Relaxed structures: P63/mmc Li3As(0001) on C2/c BiVO4(010)

5 cells of Li3As(0001) on 3 of BiVO4(010), with [1-100] along [102]; the film is strained by −0.1% and −3.9% in the plane and +0.1% along its normal. The learned potential PET-MAD placed the film on the substrate, for up to three pairs of terminations. DFT then relaxed up to 6 Å on each side of the interface, with the rest of the substrate held and the rest of the film rigid, and the same atoms of each slab alone.

The interface (30 As, 24 Bi, 90 Li, 96 O and 24 V atoms), relaxed in r2SCAN+rVV10:
264
Lattice="5.112 5.1177 0 -10.2192 5.1177 0 0 0 60.48" pbc="T T F"
O -4.593 3.979 7.521
O 0.517 3.979 7.521
O -8.202 6.263 7.516
O -3.092 6.263 7.516
O 2.019 6.263 7.516
O -4.592 9.097 7.521
Bi -1.269 2.562 8.492
V -8.943 5.119 8.458
V -3.833 5.119 8.458
V 1.277 5.119 8.458
Bi -6.378 7.68 8.492
Bi -1.268 7.68 8.492
O -7.614 4.291 9.344
O -2.504 4.291 9.344
O 2.606 4.291 9.344
O -0.035 0.831 9.364
O -5.144 5.949 9.364
O -0.033 5.949 9.364
O -2.525 1.801 10.303
O -5.131 3.322 10.296
O -0.02 3.321 10.296
O -7.634 6.919 10.303
O -2.524 6.919 10.303
O -5.129 8.439 10.296
V -3.831 2.558 11.199
V 1.279 2.558 11.199
Bi -6.384 5.117 11.201
Bi -1.274 5.117 11.201
Bi 3.837 5.117 11.201
V -3.83 7.675 11.199
O 0.594 1.327 12.145
O -3.151 3.794 12.139
O 1.96 3.794 12.139
O -4.515 6.445 12.145
O 0.595 6.445 12.145
O -3.149 8.912 12.139
O -1.99 1.288 13.247
O -5.674 3.829 13.247
O -0.564 3.829 13.247
O -7.099 6.406 13.247
O -1.988 6.406 13.247
O -5.672 8.947 13.247
V -1.277 2.559 14.169
Bi -8.942 5.118 14.164
Bi -3.831 5.118 14.164
Bi 1.279 5.118 14.164
V -6.386 7.677 14.169
V -1.275 7.677 14.169
O 0 1.835 15.085
O -2.554 3.282 15.085
O 2.557 3.282 15.085
O -5.109 6.953 15.085
O 0.002 6.953 15.085
O -2.552 8.4 15.085
O -5.109 4.394 16.123
O 0.001 4.394 16.123
O -7.663 5.841 16.123
O -2.553 5.841 16.123
O 2.557 5.841 16.123
O -5.108 9.512 16.123
Bi -3.832 2.559 17.044
Bi 1.278 2.559 17.044
V -6.386 5.118 17.039
V -1.276 5.118 17.039
V 3.834 5.118 17.039
Bi -3.83 7.677 17.044
O -0.564 1.271 17.961
O -7.1 3.847 17.961
O -1.989 3.847 17.961
O 3.121 3.847 17.961
O -5.673 6.388 17.961
O -0.563 6.388 17.961
O -4.544 3.847 19.029
O 0.566 3.847 19.029
O -8.228 6.388 19.029
O -3.118 6.388 19.029
O 1.992 6.388 19.029
O -4.543 8.965 19.029
Bi -1.277 2.559 19.946
Bi -6.386 7.677 19.946
Bi -1.275 7.677 19.946
V -8.942 5.118 19.951
V -3.831 5.118 19.951
V 1.279 5.118 19.951
O 0.001 0.724 20.867
O -7.665 4.394 20.867
O -2.554 4.394 20.867
O 2.556 4.394 20.867
O -5.108 5.841 20.867
O 0.002 5.841 20.867
O -2.555 1.835 21.905
O -5.109 3.282 21.905
O 0.001 3.282 21.905
O -7.664 6.953 21.905
O -2.553 6.953 21.905
O -5.107 8.4 21.905
V -3.832 2.559 22.821
V 1.278 2.559 22.821
Bi -6.386 5.118 22.826
Bi -1.276 5.118 22.826
Bi 3.834 5.118 22.826
V -3.83 7.676 22.821
O 0.565 1.288 23.743
O -3.119 3.83 23.743
O 1.992 3.83 23.743
O -4.543 6.406 23.743
O 0.567 6.406 23.743
O -3.117 8.947 23.743
O -5.69 3.81 24.849
O -0.573 3.817 24.824
O -1.985 1.31 24.853
O -7.094 6.436 24.863
O -1.987 6.408 24.851
O -5.689 8.93 24.863
Bi -8.935 5.139 25.668
Bi -3.832 5.098 25.686
Bi 1.289 5.147 25.69
V -1.275 2.579 25.768
V -6.393 7.687 25.805
V -1.272 7.665 25.777
O 0.033 1.801 26.675
O -2.548 3.321 26.695
O 2.54 3.342 26.718
O -5.071 6.918 26.702
O 0.028 6.936 26.686
O -2.569 8.451 26.692
O -0.01 4.284 27.632
O -2.585 5.922 27.631
O 2.457 5.886 27.688
O -7.664 5.964 27.651
O -5.123 9.431 27.685
O -5.103 4.314 27.755
Bi -3.801 7.693 28.404
Bi 1.183 2.566 28.46
V 3.783 5.103 28.535
V -1.265 5.157 28.5
Bi -3.828 2.558 28.581
V -6.394 5.179 28.561
O -0.609 1.253 29.404
O -0.452 6.37 29.378
O 3.074 4.016 29.631
O -7.201 4.094 29.558
O -1.955 4.109 29.601
O -5.606 6.355 29.553
Li -6.412 7.703 30.828
Li -4.575 5.571 31.04
Li -0.979 1.811 31.122
Li -0.22 6.014 31.177
Li -2.978 9.122 31.242
Li 2.42 4.861 31.47
Li -1.973 4.189 31.591
As -3.495 2.322 32.207
Li -5.836 3.2 32.383
As 0.488 3.537 32.364
As -2.532 6.62 32.404
Li -8.884 6.331 32.465
As -5.418 9.645 32.484
As -6.529 5.612 32.657
Li -4.82 7.318 33.086
Li -1.211 1.807 33.612
Li 2.908 3.033 33.593
Li -4.047 4.82 33.611
Li -0.083 5.785 33.637
Li -3.07 9.112 33.77
Li -3.514 2.465 34.985
Li 0.574 3.487 35.001
Li -2.45 6.61 35.015
Li -5.512 9.695 35.045
Li -6.525 5.625 35.113
As -1.084 1.841 36.307
Li -5.867 3.194 36.308
Li -1.778 4.218 36.308
As -4.149 4.912 36.307
Li 2.311 5.241 36.308
As -0.06 5.935 36.307
Li -8.932 6.265 36.308
Li -4.843 7.288 36.308
As -7.214 7.982 36.307
As -3.126 9.006 36.307
Li -3.486 2.508 37.59
Li 0.602 3.532 37.59
Li -6.552 5.579 37.59
Li -2.463 6.603 37.59
Li -5.528 9.673 37.59
Li -1.106 1.819 38.904
Li -4.172 4.89 38.904
Li -0.083 5.914 38.904
Li -7.237 7.961 38.904
Li -3.148 8.984 38.904
As -3.507 2.487 40.187
Li -5.878 3.181 40.186
As 0.582 3.51 40.187
Li -1.79 4.205 40.186
Li 2.299 5.229 40.186
As -6.572 5.557 40.187
Li -8.944 6.252 40.186
As -2.483 6.581 40.187
Li -4.855 7.276 40.186
As -5.548 9.651 40.187
Li -1.105 1.82 41.469
Li -4.171 4.891 41.469
Li -0.082 5.914 41.469
Li -7.236 7.961 41.469
Li -3.147 8.985 41.469
Li -3.485 2.509 42.785
Li 0.603 3.532 42.785
Li -6.551 5.579 42.785
Li -2.462 6.603 42.785
Li -5.527 9.673 42.785
As -1.084 1.841 44.067
Li -5.867 3.194 44.067
Li -1.778 4.218 44.067
As -4.149 4.912 44.067
Li 2.311 5.241 44.067
As -0.06 5.935 44.067
Li -8.932 6.265 44.067
Li -4.843 7.288 44.067
As -7.214 7.982 44.067
As -3.126 9.006 44.067
Li -3.486 2.508 45.35
Li 0.602 3.532 45.35
Li -6.552 5.579 45.35
Li -2.463 6.603 45.35
Li -5.528 9.673 45.35
Li -1.106 1.819 46.663
Li -4.172 4.89 46.663
Li -0.083 5.914 46.663
Li -7.237 7.961 46.663
Li -3.148 8.984 46.663
As -3.507 2.487 47.947
Li -5.878 3.181 47.945
As 0.582 3.51 47.947
Li -1.79 4.205 47.945
Li 2.299 5.229 47.945
As -6.572 5.557 47.947
Li -8.944 6.252 47.945
As -2.483 6.581 47.947
Li -4.855 7.276 47.945
As -5.548 9.651 47.947
Li -1.105 1.824 49.219
Li -4.171 4.894 49.219
Li -0.082 5.918 49.219
Li -7.236 7.965 49.219
Li -3.147 8.989 49.219
Li -3.482 2.513 50.497
Li 0.607 3.537 50.497
Li -6.547 5.584 50.497
Li -2.458 6.607 50.497
Li -5.524 9.678 50.497
Li -5.854 3.206 51.709
Li -1.765 4.23 51.709
Li 2.324 5.253 51.709
Li -8.919 6.277 51.709
Li -4.83 7.301 51.709
As -1.073 1.851 51.828
As -4.138 4.921 51.828
As -0.049 5.945 51.828
As -7.203 7.992 51.828
As -3.115 9.015 51.828
Li -3.477 2.517 52.983
Li 0.611 3.54 52.983
Li -6.542 5.587 52.983
Li -2.454 6.611 52.983
Li -5.519 9.681 52.983

The strained slab of P63/mmc Li3As(0001) alone (30 As and 90 Li atoms), relaxed in r2SCAN+rVV10:
120
Lattice="5.112 5.1177 0 -10.2192 5.1177 0 0 0 35.84" pbc="T T F"
Li -1.099 1.819 7.048
Li -4.16 4.893 7.046
Li -0.071 5.91 7.047
Li -7.226 7.963 7.047
Li -3.142 8.983 7.048
As -3.497 2.485 8.191
As 0.592 3.508 8.191
As -6.562 5.556 8.19
As -2.473 6.579 8.192
As -5.539 9.65 8.193
Li -5.871 3.179 8.293
Li -1.782 4.203 8.304
Li 2.306 5.226 8.308
Li -8.936 6.25 8.299
Li -4.848 7.274 8.308
Li -1.089 1.824 9.529
Li -4.16 4.893 9.528
Li -0.072 5.923 9.529
Li -7.224 7.965 9.529
Li -3.131 8.991 9.529
Li -3.469 2.513 10.822
Li 0.618 3.539 10.823
Li -6.535 5.585 10.823
Li -2.449 6.608 10.823
Li -5.512 9.678 10.823
As -1.068 1.851 12.106
Li -5.85 3.204 12.106
Li -1.761 4.228 12.106
As -4.133 4.921 12.106
Li 2.327 5.251 12.106
As -0.044 5.945 12.106
Li -8.915 6.275 12.106
Li -4.827 7.298 12.106
As -7.198 7.992 12.106
As -3.109 9.016 12.106
Li -3.47 2.518 13.389
Li 0.619 3.542 13.389
Li -6.535 5.589 13.389
Li -2.447 6.612 13.389
Li -5.512 9.683 13.389
Li -1.09 1.829 14.702
Li -4.155 4.9 14.702
Li -0.066 5.923 14.702
Li -7.22 7.971 14.702
Li -3.132 8.994 14.702
As -3.49 2.496 15.986
Li -5.862 3.191 15.984
As 0.598 3.52 15.986
Li -1.773 4.215 15.984
Li 2.315 5.238 15.984
As -6.555 5.567 15.986
Li -8.927 6.262 15.984
As -2.467 6.59 15.986
Li -4.838 7.285 15.984
As -5.532 9.661 15.986
Li -1.089 1.83 17.268
Li -4.154 4.9 17.268
Li -0.066 5.924 17.268
Li -7.22 7.971 17.268
Li -3.131 8.995 17.268
Li -3.469 2.518 18.584
Li 0.62 3.542 18.584
Li -6.534 5.589 18.584
Li -2.445 6.613 18.584
Li -5.511 9.683 18.584
As -1.068 1.851 19.865
Li -5.85 3.204 19.866
Li -1.761 4.228 19.866
As -4.133 4.921 19.865
Li 2.327 5.251 19.866
As -0.044 5.945 19.865
Li -8.915 6.275 19.866
Li -4.827 7.298 19.866
As -7.198 7.992 19.865
As -3.109 9.016 19.865
Li -3.47 2.518 21.148
Li 0.619 3.542 21.148
Li -6.535 5.589 21.148
Li -2.447 6.612 21.148
Li -5.512 9.683 21.148
Li -1.09 1.829 22.462
Li -4.155 4.9 22.462
Li -0.066 5.923 22.462
Li -7.22 7.971 22.462
Li -3.132 8.994 22.462
As -3.49 2.496 23.745
Li -5.862 3.191 23.744
As 0.598 3.52 23.745
Li -1.773 4.215 23.744
Li 2.315 5.238 23.744
As -6.555 5.567 23.745
Li -8.927 6.262 23.744
As -2.467 6.59 23.745
Li -4.838 7.285 23.744
As -5.532 9.661 23.745
Li -1.089 1.834 25.017
Li -4.154 4.904 25.017
Li -0.066 5.928 25.017
Li -7.22 7.975 25.017
Li -3.131 8.998 25.017
Li -3.465 2.523 26.295
Li 0.623 3.546 26.295
Li -6.531 5.593 26.295
Li -2.442 6.617 26.295
Li -5.507 9.688 26.295
Li -5.837 3.216 27.507
Li -1.749 4.24 27.507
Li 2.34 5.263 27.507
Li -8.903 6.287 27.507
Li -4.814 7.31 27.507
As -1.056 1.86 27.626
As -4.122 4.931 27.626
As -0.033 5.955 27.626
As -7.187 8.002 27.626
As -3.098 9.025 27.626
Li -3.461 2.526 28.781
Li 0.628 3.55 28.781
Li -6.526 5.597 28.781
Li -2.437 6.621 28.781
Li -5.503 9.691 28.781

The interface (30 As, 24 Bi, 90 Li, 96 O and 24 V atoms), relaxed in r2SCAN+rVV10:
264
Lattice="5.112 5.1177 0 -10.2192 5.1177 0 0 0 60.48" pbc="T T F"
O -2.704 1.825 7.398
O -4.987 3.328 7.427
O 0.123 3.328 7.427
O -7.813 6.943 7.398
O -2.702 6.943 7.398
O -4.986 8.445 7.427
V -3.836 2.559 8.353
V 1.275 2.559 8.353
Bi -6.378 5.098 8.384
Bi -1.267 5.098 8.384
Bi 3.843 5.098 8.384
V -3.834 7.677 8.353
O 0.452 1.229 9.239
O -4.657 6.346 9.239
O 0.453 6.346 9.239
O -3 3.873 9.25
O 2.111 3.873 9.25
O -2.998 8.99 9.25
O -2.035 1.259 10.196
O -5.629 3.86 10.196
O -0.518 3.86 10.196
O -7.144 6.377 10.196
O -2.034 6.377 10.196
O -5.627 8.977 10.196
V -1.28 2.558 11.095
Bi -8.939 5.119 11.099
Bi -3.829 5.119 11.099
Bi 1.282 5.119 11.099
V -6.389 7.675 11.095
V -1.278 7.675 11.095
O -0.042 1.871 12.035
O -2.513 3.245 12.04
O 2.597 3.245 12.04
O -5.151 6.989 12.035
O -0.04 6.989 12.035
O -2.512 8.363 12.04
O -5.109 4.394 13.127
O 0.001 4.394 13.127
O -7.663 5.841 13.127
O -2.553 5.841 13.127
O 2.557 5.841 13.127
O -5.108 9.512 13.127
Bi -3.832 2.559 14.048
Bi 1.278 2.559 14.048
V -6.386 5.118 14.043
V -1.276 5.118 14.043
V 3.834 5.118 14.043
Bi -3.83 7.677 14.048
O -0.564 1.271 14.965
O -7.1 3.847 14.965
O -1.989 3.847 14.965
O 3.121 3.847 14.965
O -5.673 6.388 14.965
O -0.563 6.388 14.965
O -4.544 3.847 16.033
O 0.566 3.847 16.033
O -8.228 6.388 16.033
O -3.118 6.388 16.033
O 1.992 6.388 16.033
O -4.543 8.965 16.033
Bi -1.277 2.559 16.95
Bi -6.386 7.677 16.95
Bi -1.275 7.677 16.95
V -8.942 5.118 16.955
V -3.831 5.118 16.955
V 1.279 5.118 16.955
O 0.001 0.724 17.871
O -7.665 4.394 17.871
O -2.554 4.394 17.871
O 2.556 4.394 17.871
O -5.108 5.841 17.871
O 0.002 5.841 17.871
O -2.555 1.835 18.909
O -5.109 3.282 18.909
O 0.001 3.282 18.909
O -7.664 6.953 18.909
O -2.553 6.953 18.909
O -5.107 8.4 18.909
V -3.832 2.559 19.825
V 1.278 2.559 19.825
Bi -6.386 5.118 19.83
Bi -1.276 5.118 19.83
Bi 3.834 5.118 19.83
V -3.83 7.676 19.825
O 0.565 1.288 20.747
O -3.119 3.83 20.747
O 1.992 3.83 20.747
O -4.543 6.406 20.747
O 0.567 6.406 20.747
O -3.117 8.947 20.747
O -1.99 1.288 21.815
O -5.674 3.829 21.815
O -0.564 3.829 21.815
O -7.099 6.406 21.815
O -1.988 6.406 21.815
O -5.672 8.947 21.815
V -1.277 2.559 22.737
Bi -8.942 5.118 22.732
Bi -3.831 5.118 22.732
Bi 1.279 5.118 22.732
V -6.386 7.677 22.737
V -1.275 7.677 22.737
O 0 1.835 23.653
O -2.554 3.282 23.653
O 2.557 3.282 23.653
O -5.109 6.953 23.653
O 0.002 6.953 23.653
O -2.552 8.4 23.653
O -5.125 4.409 24.744
O -7.651 5.823 24.741
O 2.576 5.82 24.737
O -5.119 9.507 24.732
O -0.026 4.417 24.754
O -2.51 5.795 24.788
Bi -3.846 2.575 25.57
Bi 1.267 2.579 25.56
V 3.833 5.105 25.65
Bi -3.839 7.684 25.586
V -6.385 5.135 25.664
V -1.265 5.107 25.73
O -0.537 1.315 26.57
O -7.155 3.848 26.613
O -2.064 3.787 26.613
O 3.059 3.822 26.584
O -5.66 6.462 26.571
O -0.546 6.463 26.615
O -4.641 3.864 27.547
O 0.393 3.897 27.467
O -4.608 8.934 27.503
O 2.061 6.417 27.636
O -8.183 6.455 27.643
O -3.039 6.411 27.677
Bi -1.275 2.475 28.292
Bi -6.422 7.705 28.324
Bi -1.281 7.786 28.341
V 1.186 5.112 28.442
V -8.96 5.087 28.452
V -3.881 5.127 28.504
O -0.008 0.596 29.373
O 2.247 4.223 29.397
O -5.113 5.846 29.395
O -7.841 4.339 29.475
O -2.779 4.316 29.543
O 0.03 5.824 29.469
Li -1.442 5.274 30.435
Li -0.088 0.066 31.19
Li -3.029 3.357 31.223
Li 1.646 3.928 31.167
Li -5.64 6.072 31.195
Li -7.663 4.18 31.461
Li 0.424 6.419 32.1
As -5.262 3.732 32.505
As -8.327 6.711 32.47
Li -0.5 2.32 32.583
As 2.845 5.762 32.59
As -4.318 7.841 32.592
As -1.207 4.651 32.75
Li -3.552 5.486 32.835
Li -6.652 8.451 32.881
Li -1.855 7.284 33.608
Li -2.939 2.924 33.825
Li 1.108 4.197 33.822
Li -9.84 5.027 33.792
Li -6.146 5.917 33.773
Li -5.275 3.675 35.147
Li -8.373 6.837 35.134
Li -4.285 7.752 35.145
Li -1.24 4.756 35.215
Li 2.946 5.741 35.163
Li -0.517 2.343 36.443
As -2.888 3.037 36.442
As 1.201 4.06 36.442
Li -7.671 4.39 36.443
As -10.042 5.084 36.442
Li -3.582 5.413 36.443
As -5.953 6.107 36.442
Li 0.507 6.437 36.443
As -1.865 7.131 36.442
Li -6.647 8.484 36.443
Li -5.291 3.704 37.725
Li -1.202 4.727 37.725
Li 2.887 5.751 37.725
Li -8.356 6.774 37.725
Li -4.267 7.798 37.725
Li -2.911 3.015 39.039
Li 1.178 4.039 39.039
Li -10.065 5.062 39.039
Li -5.976 6.086 39.039
Li -1.887 7.109 39.039
Li -0.529 2.33 40.321
As -5.311 3.682 40.323
Li -7.683 4.377 40.321
As -1.222 4.706 40.323
Li -3.594 5.401 40.321
As 2.866 5.729 40.323
Li 0.495 6.424 40.321
As -8.376 6.753 40.323
As -4.287 7.776 40.323
Li -6.659 8.471 40.321
Li -2.91 3.016 41.604
Li 1.179 4.039 41.604
Li -10.064 5.063 41.604
Li -5.975 6.086 41.604
Li -1.886 7.11 41.604
Li -5.29 3.704 42.921
Li -1.201 4.728 42.921
Li 2.888 5.751 42.921
Li -8.355 6.775 42.921
Li -4.266 7.798 42.921
Li -0.517 2.343 44.202
As -2.888 3.037 44.202
As 1.201 4.06 44.202
Li -7.671 4.39 44.202
As -10.042 5.084 44.202
Li -3.582 5.413 44.202
As -5.953 6.107 44.202
Li 0.507 6.437 44.202
As -1.865 7.131 44.202
Li -6.647 8.484 44.202
Li -5.291 3.704 45.485
Li -1.202 4.727 45.485
Li 2.887 5.751 45.485
Li -8.356 6.774 45.485
Li -4.267 7.798 45.485
Li -2.911 3.015 46.798
Li 1.178 4.039 46.798
Li -10.065 5.062 46.798
Li -5.976 6.086 46.798
Li -1.887 7.109 46.798
Li -0.529 2.33 48.081
As -5.311 3.682 48.082
Li -7.683 4.377 48.081
As -1.222 4.706 48.082
Li -3.594 5.401 48.081
As 2.866 5.729 48.082
Li 0.495 6.424 48.081
As -8.376 6.753 48.082
As -4.287 7.776 48.082
Li -6.659 8.471 48.081
Li -2.91 3.019 49.354
Li 1.179 4.043 49.354
Li -10.064 5.067 49.354
Li -5.975 6.09 49.354
Li -1.886 7.114 49.354
Li -5.286 3.709 50.632
Li -1.197 4.732 50.632
Li 2.891 5.756 50.632
Li -8.351 6.779 50.632
Li -4.263 7.803 50.632
Li -0.504 2.355 51.844
Li -7.658 4.402 51.844
Li -3.569 5.426 51.844
Li 0.519 6.449 51.844
Li -6.635 8.496 51.844
As -2.877 3.046 51.963
As 1.212 4.07 51.963
As -10.031 5.093 51.963
As -5.942 6.117 51.963
As -1.854 7.14 51.963
Li -5.282 3.712 53.118
Li -1.193 4.736 53.118
Li 2.896 5.759 53.118
Li -8.347 6.783 53.118
Li -4.258 7.806 53.118
